Relaxed surfaces of Au3PbCu4O12 (Cmmm)

Miller indices refer to the conventional cell with roughly a = 7.1 Å, b = 9.8 Å, c = 6.1 Å. A slab's termination, or an adsorbate's site, needn't be the most stable one. Unless it was free, the lattice is the bulk crystal's, which may come from another functional.

A (011) slab (12 Au, 16 Cu, 48 O and 4 Pb atoms), relaxed in r2SCAN with the first 40 atoms held:
80
Lattice="7.4446 0 0 0 11.6704 0 0 0 23.7393" pbc="T T F"
O 2.319 6.984 9.836
O 5.125 6.984 9.836
O 1.483 1.113 9.859
O 5.961 1.113 9.859
O 3.722 9.582 9.904
O 0 3.866 10.094
Cu 1.861 8.742 10.54
Cu 5.583 8.742 10.54
Au 0 0 10.557
Pb 3.722 0 10.557
Cu 1.861 2.928 10.573
Cu 5.583 2.928 10.573
Au 0 5.835 10.557
Au 3.722 5.835 10.557
O 0 7.804 11.019
O 3.722 2.088 11.209
O 2.319 4.686 11.277
O 5.125 4.686 11.277
O 1.483 10.558 11.254
O 5.961 10.558 11.254
O 1.403 2.795 12.462
O 6.042 2.795 12.462
O 0 5.394 12.53
O 2.239 8.595 12.485
O 5.206 8.595 12.485
O 3.722 11.348 12.72
Au 0 1.647 13.183
Au 3.722 1.647 13.183
Cu 1.861 4.554 13.166
Cu 5.583 4.554 13.166
Pb 0 7.482 13.183
Au 3.722 7.482 13.183
Cu 1.861 10.41 13.199
Cu 5.583 10.41 13.199
O 3.722 3.616 13.645
O 0 9.57 13.835
O 1.403 0.498 13.903
O 6.042 0.498 13.903
O 2.239 6.369 13.88
O 5.206 6.369 13.88
O 1.46 11.217 7.214
O 5.984 11.217 7.214
O 0 2.061 7.343
O 2.221 5.396 7.27
O 5.223 5.396 7.27
O 3.722 8.04 7.326
Au 3.722 10.014 7.785
Cu 1.737 1.239 7.921
Cu 5.708 1.239 7.921
Pb 0 4.136 7.874
Au 3.722 4.239 7.891
Au 0 10.076 7.882
Cu 2.001 7.122 7.968
Cu 5.443 7.122 7.968
O 3.722 0.316 8.287
O 2.255 3.06 8.566
O 5.19 3.06 8.566
O 0 6.277 8.565
O 1.444 8.912 8.579
O 6.001 8.912 8.579
O 3.722 1.205 15.174
O 1.467 4.422 15.174
O 5.977 4.422 15.174
O 2.278 10.24 15.161
O 5.166 10.24 15.161
O 0 7.165 15.453
Cu 1.721 0.359 15.772
Cu 5.724 0.359 15.772
Au 0 3.243 15.848
Cu 1.985 6.243 15.819
Cu 5.459 6.243 15.819
Pb 3.722 3.346 15.865
Au 3.722 9.076 15.858
Au 0 9.138 15.954
O 3.722 5.421 16.396
O 0 11.112 16.413
O 1.501 2.086 16.468
O 5.944 2.086 16.468
O 2.262 7.935 16.526
O 5.183 7.935 16.526

A (011) slab (12 Au, 16 Cu, 48 O and 4 Pb atoms, net moment 4 μB), relaxed in r2SCAN with the first 40 atoms held:
80
Lattice="7.4446 0 0 0 11.6704 0 0 0 23.7393" pbc="T T F"
O 2.221 5.396 6.02
O 5.223 5.396 6.02
O 1.46 11.217 5.964
O 5.984 11.217 5.964
O 0 2.061 6.093
O 3.722 8.04 6.076
Au 3.722 10.014 6.535
Pb 0 4.136 6.624
Au 3.722 4.239 6.641
Au 0 10.076 6.632
Cu 1.737 1.239 6.671
Cu 5.708 1.239 6.671
Cu 2.001 7.122 6.718
Cu 5.443 7.122 6.718
O 3.722 0.316 7.037
O 2.255 3.06 7.316
O 5.19 3.06 7.316
O 0 6.277 7.315
O 1.444 8.912 7.329
O 6.001 8.912 7.329
O 1.483 1.113 8.609
O 5.961 1.113 8.609
O 2.319 6.984 8.586
O 5.125 6.984 8.586
O 3.722 9.582 8.654
O 0 3.866 8.844
Au 0 0 9.307
Pb 3.722 0 9.307
Cu 1.861 2.928 9.323
Cu 5.583 2.928 9.323
Au 0 5.835 9.307
Au 3.722 5.835 9.307
Cu 1.861 8.742 9.29
Cu 5.583 8.742 9.29
O 0 7.804 9.769
O 3.722 2.088 9.959
O 2.319 4.686 10.027
O 5.125 4.686 10.027
O 1.483 10.558 10.004
O 5.961 10.558 10.004
O 1.413 2.813 11.224
O 6.032 2.813 11.224
O 2.255 8.627 11.204
O 5.189 8.627 11.204
O 0 5.376 11.283
O 3.722 11.338 11.489
Au 3.722 7.492 11.836
Au 0 1.649 11.873
Cu 1.865 4.569 11.928
Cu 5.58 4.569 11.928
Cu 1.818 10.373 11.936
Cu 5.626 10.373 11.936
Au 3.722 1.645 11.971
Pb 0 7.469 12.003
O 0 9.606 12.352
O 1.403 0.472 12.533
O 6.041 0.472 12.533
O 3.722 3.615 12.45
O 2.187 6.406 12.457
O 5.257 6.406 12.457
O 3.722 1.145 13.936
O 1.47 4.499 13.935
O 5.974 4.499 13.935
O 2.241 10.205 13.887
O 5.203 10.205 13.887
O 0 7.148 14.248
Cu 1.732 0.374 14.429
Cu 5.713 0.374 14.429
Cu 1.959 6.272 14.549
Cu 5.486 6.272 14.549
Au 0 3.292 14.566
Au 3.722 9.05 14.551
Pb 3.722 3.371 14.674
Au 0 9.177 14.697
O 3.722 5.571 14.979
O 1.489 2.105 15.118
O 5.956 2.105 15.118
O 0 11.168 15.061
O 2.26 7.936 15.243
O 5.185 7.936 15.243

A (011) slab with H2O added as an adsorbate (12 Au, 16 Cu, 2 H, 49 O and 4 Pb atoms, net moment 2.3 μB), relaxed in r2SCAN with the first 40 atoms held:
83
Lattice="7.4446 0 0 0 11.6704 0 0 0 23.7393" pbc="T T F"
O 2.221 5.396 6.02
O 5.223 5.396 6.02
O 1.46 11.217 5.964
O 5.984 11.217 5.964
O 0 2.061 6.093
O 3.722 8.04 6.076
Au 3.722 10.014 6.535
Pb 0 4.136 6.624
Au 3.722 4.239 6.641
Au 0 10.076 6.632
Cu 1.737 1.239 6.671
Cu 5.708 1.239 6.671
Cu 2.001 7.122 6.718
Cu 5.443 7.122 6.718
O 3.722 0.316 7.037
O 2.255 3.06 7.316
O 5.19 3.06 7.316
O 0 6.277 7.315
O 1.444 8.912 7.329
O 6.001 8.912 7.329
O 1.483 1.113 8.609
O 5.961 1.113 8.609
O 2.319 6.984 8.586
O 5.125 6.984 8.586
O 3.722 9.582 8.654
O 0 3.866 8.844
Au 0 0 9.307
Pb 3.722 0 9.307
Cu 1.861 2.928 9.323
Cu 5.583 2.928 9.323
Au 0 5.835 9.307
Au 3.722 5.835 9.307
Cu 1.861 8.742 9.29
Cu 5.583 8.742 9.29
O 0 7.804 9.769
O 3.722 2.088 9.959
O 2.319 4.686 10.027
O 5.125 4.686 10.027
O 1.483 10.558 10.004
O 5.961 10.558 10.004
O 1.382 2.807 11.201
O 6.009 2.808 11.225
O 2.241 8.614 11.237
O 5.195 8.633 11.21
O 0.016 5.383 11.277
O 3.73 11.349 11.482
Au 7.424 1.641 11.862
Cu 1.834 4.559 11.908
Cu 5.565 4.557 11.925
Au 3.743 7.482 11.852
Cu 5.571 10.388 11.936
Au 3.696 1.655 11.955
Pb 0.161 7.464 12.002
Cu 1.868 10.395 11.954
O 3.635 3.617 12.43
O 1.4 0.478 12.516
O 6.012 0.486 12.534
O 2.255 6.354 12.48
O 5.26 6.39 12.512
O 7.402 9.605 12.558
O 5.105 10.292 13.835
O 3.671 1.195 13.944
O 5.87 4.423 13.892
O 1.359 4.489 13.884
O 2.322 10.268 13.935
O 0.25 7.324 14.171
Cu 1.757 0.425 14.431
Cu 5.673 0.432 14.428
Cu 5.244 6.164 14.489
Pb 3.462 3.336 14.627
Au 7.36 3.287 14.561
Cu 1.913 6.273 14.62
Au 3.773 9.09 14.608
Au 0.046 9.333 14.562
O 7.421 11.305 14.977
O 1.481 2.167 15.149
O 5.89 2.108 15.182
O 3.569 5.376 15.166
O 5.166 7.836 15.151
O 2.545 7.807 15.577
H 1.794 8.296 16.012
O 0.363 9.007 16.488
H 0.375 9.889 16.883

A (011) slab with H2O added as an adsorbate (12 Au, 16 Cu, 2 H, 49 O and 4 Pb atoms, net moment 3.8 μB), relaxed in r2SCAN with the first 40 atoms held:
83
Lattice="7.4446 0 0 0 11.6704 0 0 0 23.7393" pbc="T T F"
O 2.221 5.396 6.02
O 5.223 5.396 6.02
O 1.46 11.217 5.964
O 5.984 11.217 5.964
O 0 2.061 6.093
O 3.722 8.04 6.076
Au 3.722 10.014 6.535
Pb 0 4.136 6.624
Au 3.722 4.239 6.641
Au 0 10.076 6.632
Cu 1.737 1.239 6.671
Cu 5.708 1.239 6.671
Cu 2.001 7.122 6.718
Cu 5.443 7.122 6.718
O 3.722 0.316 7.037
O 2.255 3.06 7.316
O 5.19 3.06 7.316
O 0 6.277 7.315
O 1.444 8.912 7.329
O 6.001 8.912 7.329
O 1.483 1.113 8.609
O 5.961 1.113 8.609
O 2.319 6.984 8.586
O 5.125 6.984 8.586
O 3.722 9.582 8.654
O 0 3.866 8.844
Au 0 0 9.307
Pb 3.722 0 9.307
Cu 1.861 2.928 9.323
Cu 5.583 2.928 9.323
Au 0 5.835 9.307
Au 3.722 5.835 9.307
Cu 1.861 8.742 9.29
Cu 5.583 8.742 9.29
O 0 7.804 9.769
O 3.722 2.088 9.959
O 2.319 4.686 10.027
O 5.125 4.686 10.027
O 1.483 10.558 10.004
O 5.961 10.558 10.004
O 1.366 2.809 11.207
O 5.994 2.802 11.244
O 2.282 8.627 11.198
O 5.217 8.621 11.211
O 0.004 5.385 11.281
O 3.725 11.344 11.49
Au 3.746 7.489 11.837
Au 7.412 1.644 11.9
Cu 1.829 4.569 11.906
Cu 5.556 4.559 11.94
Cu 1.837 10.387 11.932
Au 3.687 1.648 11.966
Pb 0.123 7.48 11.992
Cu 5.645 10.371 11.952
O 3.63 3.616 12.443
O 2.219 6.389 12.428
O 0.027 9.614 12.355
O 1.391 0.479 12.532
O 5.273 6.405 12.501
O 6.031 0.468 12.628
O 3.644 1.171 13.933
O 5.855 4.435 13.941
O 1.362 4.543 13.908
O 2.298 10.208 13.878
O 5.241 10.159 13.885
O 0.159 7.174 14.224
Cu 1.765 0.392 14.437
Cu 5.676 0.325 14.491
Cu 5.35 6.214 14.487
Au 7.372 3.307 14.579
Pb 3.517 3.371 14.646
Cu 1.884 6.292 14.594
Au 3.746 9.031 14.557
Au 0.143 9.176 14.691
O 3.551 5.527 15.038
O 1.473 2.166 15.13
O 0.126 11.144 15.105
O 5.94 2.106 15.204
O 5.183 7.871 15.206
O 2.281 7.947 15.318
O 5.179 0.022 16.48
H 5.529 0.919 16.655
H 5.896 11.098 16.744

A (011) slab (12 Au, 16 Cu, 48 O and 4 Pb atoms, net moment 3.5 μB), relaxed in r2SCAN with the first 40 atoms held:
80
Lattice="7.4446 0 0 0 11.6704 0 0 0 23.7393" pbc="T T F"
O 2.221 5.396 6.02
O 5.223 5.396 6.02
O 1.46 11.217 5.964
O 5.984 11.217 5.964
O 0 2.061 6.093
O 3.722 8.04 6.076
Au 3.722 10.014 6.535
Pb 0 4.136 6.624
Au 3.722 4.239 6.641
Au 0 10.076 6.632
Cu 1.737 1.239 6.671
Cu 5.708 1.239 6.671
Cu 2.001 7.122 6.718
Cu 5.443 7.122 6.718
O 3.722 0.316 7.037
O 2.255 3.06 7.316
O 5.19 3.06 7.316
O 0 6.277 7.315
O 1.444 8.912 7.329
O 6.001 8.912 7.329
O 1.483 1.113 8.609
O 5.961 1.113 8.609
O 2.319 6.984 8.586
O 5.125 6.984 8.586
O 3.722 9.582 8.654
O 0 3.866 8.844
Au 0 0 9.307
Pb 3.722 0 9.307
Cu 1.861 2.928 9.323
Cu 5.583 2.928 9.323
Au 0 5.835 9.307
Au 3.722 5.835 9.307
Cu 1.861 8.742 9.29
Cu 5.583 8.742 9.29
O 0 7.804 9.769
O 3.722 2.088 9.959
O 2.319 4.686 10.027
O 5.125 4.686 10.027
O 1.483 10.558 10.004
O 5.961 10.558 10.004
O 1.313 2.811 11.194
O 2.369 8.665 11.171
O 5.958 2.771 11.254
O 7.418 5.4 11.281
O 5.285 8.571 11.268
O 3.744 11.397 11.482
Au 7.39 1.613 11.9
Cu 1.753 4.6 11.877
Au 3.749 7.474 11.872
Cu 1.925 10.413 11.918
Au 3.664 1.704 11.954
Cu 5.497 4.514 11.973
Pb 7.433 7.493 12.005
Cu 5.763 10.333 11.979
O 0.147 9.618 12.3
O 3.548 3.683 12.381
O 1.375 0.467 12.547
O 2.177 6.419 12.452
O 5.215 6.332 12.583
O 6.05 0.399 12.687
O 2.68 10.415 13.785
O 3.606 1.372 13.932
O 1.213 4.522 13.869
O 5.686 4.256 14.022
O 5.662 9.916 14.129
O 0.003 7.173 14.211
Cu 1.941 0.417 14.466
Cu 6.241 0.157 14.569
Au 7.317 3.211 14.603
Pb 3.228 3.448 14.555
Cu 5.164 6.072 14.571
Cu 1.742 6.33 14.575
Au 3.815 9.059 14.63
Au 0.217 9.114 14.759
O 1.473 2.182 15.203
O 3.387 5.457 15.165
O 2.065 8.204 15.206
O 0.434 11.058 15.239
O 6.127 1.812 15.262
O 4.953 7.665 15.378

A (011) slab with NH3 added as an adsorbate (12 Au, 16 Cu, 3 H, 1 N, 48 O and 4 Pb atoms, net moment 3.6 μB), relaxed in r2SCAN with the first 40 atoms held:
84
Lattice="7.4446 0 0 0 11.6704 0 0 0 23.7393" pbc="T T F"
O 2.221 5.396 6.02
O 5.223 5.396 6.02
O 1.46 11.217 5.964
O 5.984 11.217 5.964
O 0 2.061 6.093
O 3.722 8.04 6.076
Au 3.722 10.014 6.535
Pb 0 4.136 6.624
Au 3.722 4.239 6.641
Au 0 10.076 6.632
Cu 1.737 1.239 6.671
Cu 5.708 1.239 6.671
Cu 2.001 7.122 6.718
Cu 5.443 7.122 6.718
O 3.722 0.316 7.037
O 2.255 3.06 7.316
O 5.19 3.06 7.316
O 0 6.277 7.315
O 1.444 8.912 7.329
O 6.001 8.912 7.329
O 1.483 1.113 8.609
O 5.961 1.113 8.609
O 2.319 6.984 8.586
O 5.125 6.984 8.586
O 3.722 9.582 8.654
O 0 3.866 8.844
Au 0 0 9.307
Pb 3.722 0 9.307
Cu 1.861 2.928 9.323
Cu 5.583 2.928 9.323
Au 0 5.835 9.307
Au 3.722 5.835 9.307
Cu 1.861 8.742 9.29
Cu 5.583 8.742 9.29
O 0 7.804 9.769
O 3.722 2.088 9.959
O 2.319 4.686 10.027
O 5.125 4.686 10.027
O 1.483 10.558 10.004
O 5.961 10.558 10.004
O 1.45 2.814 11.232
O 6.073 2.813 11.203
O 2.211 8.628 11.226
O 5.166 8.625 11.212
O 7.43 5.376 11.275
O 3.738 11.342 11.487
Au 3.685 7.487 11.842
Au 0.031 1.642 11.856
Cu 1.894 4.559 11.94
Cu 5.613 4.562 11.911
Cu 1.863 10.383 11.943
Cu 5.555 10.403 11.944
Au 3.765 1.649 11.966
Pb 7.283 7.454 11.98
O 5.198 6.375 12.437
O 1.439 0.477 12.523
O 6.051 0.485 12.501
O 3.834 3.609 12.459
O 2.167 6.399 12.509
O 7.383 9.601 12.566
O 3.769 1.154 13.944
O 1.633 4.404 13.945
O 6.133 4.571 13.888
O 2.288 10.234 13.874
O 5.101 10.26 13.896
O 7.229 7.281 14.171
Cu 1.76 0.398 14.429
Cu 5.667 0.429 14.425
Cu 2.201 6.162 14.493
Au 0.087 3.303 14.575
Cu 5.547 6.305 14.599
Au 3.698 9.038 14.587
Au 7.371 9.308 14.552
Pb 3.897 3.333 14.666
O 7.431 11.28 14.992
O 5.953 2.191 15.118
O 3.935 5.468 15.115
O 1.517 2.074 15.199
O 2.306 7.819 15.22
O 5.049 7.871 15.415
N 7.409 8.912 16.554
H 0.802 8.343 16.684
H 6.54 8.398 16.718
H 0.004 9.774 17.087
